Relaxed structures: Fm-3m Ag(111) on P-31m CdAs2O6(10-10)

10 cells of Ag(111) on 3 of CdAs2O6(10-10), with [1-21] along [0001]; the film is strained by +0.7% and −2.5% in the plane and +0.8% along its normal. The learned potential PET-MAD placed the film on the substrate, for up to three pairs of terminations. DFT then relaxed up to 6 Å on each side of the interface, with the rest of the substrate held and the rest of the film rigid, and the same atoms of each slab alone.

The interface (Ag50As30Cd15O90), relaxed in r2SCAN+rVV10:
185
Lattice="0 4.8772 0 -14.5326 0 0 0 0 46.08" pbc="T T F"
O -13.274 3.412 6.94
O -8.429 3.412 6.94
O -3.585 3.412 6.94
O -10.933 1.444 6.958
O -6.089 1.444 6.958
O -1.245 1.444 6.958
As -12.107 2.431 7.56
As -7.263 2.431 7.56
As -2.419 2.431 7.56
Cd -9.69 0 8.561
Cd -4.846 0 8.561
Cd -0.002 0 8.561
O -12.812 1.437 8.886
O -7.968 1.437 8.886
O -3.124 1.437 8.886
O -11.411 3.436 8.884
O -6.566 3.436 8.884
O -1.722 3.436 8.884
As -12.111 2.437 10.294
As -7.266 2.437 10.294
As -2.422 2.437 10.294
O -10.606 1.403 10.406
O -5.762 1.403 10.406
O -0.917 1.403 10.406
O -13.616 3.471 10.405
O -8.772 3.471 10.405
O -3.928 3.471 10.405
O -13.019 1.42 11.492
O -8.175 1.42 11.492
O -3.33 1.42 11.492
O -11.201 3.456 11.49
O -6.357 3.456 11.49
O -1.513 3.456 11.49
As -9.689 2.437 11.63
As -4.844 2.437 11.63
As 0 2.437 11.63
Cd -12.111 0 13.032
Cd -7.266 0 13.032
Cd -2.422 0 13.032
O -10.291 1.415 13.032
O -5.447 1.415 13.032
O -0.602 1.415 13.032
O -13.93 3.462 13.032
O -9.086 3.462 13.032
O -4.242 3.462 13.032
As -9.688 2.439 14.43
As -4.844 2.439 14.43
As 0 2.439 14.43
O -13.02 1.415 14.608
O -8.176 1.415 14.608
O -3.332 1.415 14.608
O -11.201 3.462 14.608
O -6.356 3.462 14.608
O -1.512 3.462 14.608
O -10.598 1.415 15.651
O -5.754 1.415 15.651
O -0.91 1.415 15.651
O -13.623 3.462 15.651
O -8.778 3.462 15.651
O -3.934 3.462 15.651
As -12.111 2.439 15.829
As -7.266 2.439 15.829
As -2.422 2.439 15.829
Cd -9.688 0 17.227
Cd -4.844 0 17.227
Cd 0 0 17.227
O -12.713 1.415 17.227
O -7.869 1.415 17.227
O -3.025 1.415 17.227
O -11.508 3.462 17.227
O -6.664 3.462 17.227
O -1.82 3.462 17.227
As -12.111 2.439 18.626
As -7.266 2.439 18.626
As -2.422 2.439 18.626
O -10.598 1.415 18.803
O -5.754 1.415 18.803
O -0.91 1.415 18.803
O -13.623 3.462 18.803
O -8.778 3.462 18.803
O -3.934 3.462 18.803
O -13.02 1.415 19.847
O -8.176 1.415 19.847
O -3.332 1.415 19.847
O -11.201 3.462 19.847
O -6.356 3.462 19.847
O -1.512 3.462 19.847
As -9.688 2.439 20.024
As -4.844 2.439 20.024
As 0 2.439 20.024
Cd -12.111 0 21.422
Cd -7.266 0 21.422
Cd -2.422 0 21.422
O -10.291 1.415 21.422
O -5.447 1.415 21.422
O -0.602 1.415 21.422
O -13.93 3.462 21.422
O -9.086 3.462 21.422
O -4.242 3.462 21.422
As -9.699 2.427 22.803
As -4.806 2.439 22.813
As -0.018 2.442 22.838
O -13.035 1.406 22.962
O -8.173 1.416 22.955
O -3.314 1.417 23.037
O -11.203 3.458 23
O -6.34 3.459 22.957
O -1.509 3.468 23.017
O -10.589 1.38 24.01
O -5.761 1.408 24.026
O -8.763 3.465 24.016
O -3.94 3.485 24.038
O -0.916 1.433 24.116
As -7.255 2.439 24.118
O -13.605 3.426 24.113
As -12.113 2.395 24.155
As -2.42 2.47 24.268
O -12.702 1.268 25.548
O -7.936 1.43 25.547
O -6.614 3.457 25.547
O -1.811 3.532 25.645
Cd -4.86 0.109 25.663
O -3.103 1.544 25.704
O -11.377 3.291 25.653
Cd -9.568 4.719 25.715
Cd -0.092 0.067 25.921
As -11.807 2.049 26.849
As -7.242 2.424 26.846
As -2.668 2.734 27.092
O -10.544 1.059 27.311
O -4.009 3.771 27.262
O -6.056 1.439 27.477
O -8.422 3.383 27.547
O -0.158 0.289 28.03
O -12.775 2.754 27.976
Ag -0.041 1.987 29.626
Ag -1.497 4.383 29.63
Ag -13.067 4.494 29.648
Ag -4.361 4.384 29.674
Ag -2.909 1.924 29.797
Ag -8.715 1.992 29.813
Ag -5.787 1.954 29.807
Ag -7.262 4.421 29.772
Ag -10.164 4.46 29.791
Ag -11.57 2.008 29.944
Ag -14.529 3.647 32.001
Ag -2.869 3.68 32.048
Ag -13.117 1.22 32.093
Ag -7.248 1.226 32.117
Ag -4.336 1.214 32.106
Ag -1.421 1.221 32.074
Ag -11.652 3.717 32.105
Ag -8.708 3.68 32.119
Ag -5.786 3.662 32.082
Ag -10.154 1.248 32.155
Ag -14.521 0.474 34.458
Ag -11.614 0.474 34.458
Ag -8.708 0.474 34.458
Ag -5.801 0.474 34.458
Ag -2.895 0.474 34.458
Ag -13.068 2.913 34.458
Ag -10.161 2.913 34.458
Ag -7.255 2.913 34.458
Ag -4.348 2.913 34.458
Ag -1.442 2.913 34.458
Ag -14.52 2.13 36.82
Ag -11.613 2.13 36.82
Ag -8.707 2.13 36.82
Ag -5.8 2.13 36.82
Ag -2.894 2.13 36.82
Ag -13.066 4.568 36.82
Ag -10.16 4.568 36.82
Ag -7.253 4.568 36.82
Ag -4.347 4.568 36.82
Ag -1.44 4.568 36.82
Ag -13.067 1.345 39.206
Ag -10.161 1.345 39.206
Ag -7.254 1.345 39.206
Ag -4.348 1.345 39.206
Ag -1.441 1.345 39.206
Ag -14.52 3.784 39.206
Ag -11.614 3.784 39.206
Ag -8.707 3.784 39.206
Ag -5.801 3.784 39.206
Ag -2.894 3.784 39.206

The strained slab of Fm-3m Ag(111) alone (Ag50), relaxed in r2SCAN+rVV10:
50
Lattice="0 4.8772 0 -14.5326 0 0 0 0 23.04" pbc="T T F"
Ag -14.506 1.975 6.793
Ag -11.601 1.976 6.793
Ag -8.694 1.976 6.793
Ag -5.786 1.976 6.793
Ag -2.88 1.976 6.794
Ag -13.053 4.414 6.794
Ag -10.147 4.415 6.794
Ag -7.24 4.415 6.793
Ag -4.333 4.415 6.793
Ag -1.427 4.414 6.793
Ag -13.051 1.209 9.156
Ag -10.145 1.21 9.155
Ag -7.238 1.21 9.155
Ag -4.332 1.21 9.155
Ag -1.425 1.209 9.155
Ag -14.505 3.648 9.155
Ag -11.598 3.648 9.155
Ag -8.691 3.648 9.155
Ag -5.785 3.648 9.155
Ag -2.879 3.648 9.155
Ag -14.502 0.436 11.521
Ag -11.595 0.436 11.521
Ag -8.689 0.436 11.521
Ag -5.782 0.436 11.521
Ag -2.876 0.436 11.521
Ag -13.048 2.875 11.521
Ag -10.142 2.875 11.521
Ag -7.235 2.875 11.521
Ag -4.329 2.875 11.521
Ag -1.422 2.875 11.521
Ag -14.5 2.092 13.883
Ag -11.594 2.092 13.883
Ag -8.687 2.092 13.883
Ag -5.781 2.092 13.883
Ag -2.874 2.092 13.883
Ag -13.047 4.53 13.883
Ag -10.141 4.53 13.883
Ag -7.234 4.53 13.883
Ag -4.328 4.53 13.883
Ag -1.421 4.53 13.883
Ag -13.048 1.307 16.269
Ag -10.141 1.307 16.269
Ag -7.235 1.307 16.269
Ag -4.328 1.307 16.269
Ag -1.422 1.307 16.269
Ag -14.501 3.746 16.269
Ag -11.595 3.746 16.269
Ag -8.688 3.746 16.269
Ag -5.781 3.746 16.269
Ag -2.875 3.746 16.269
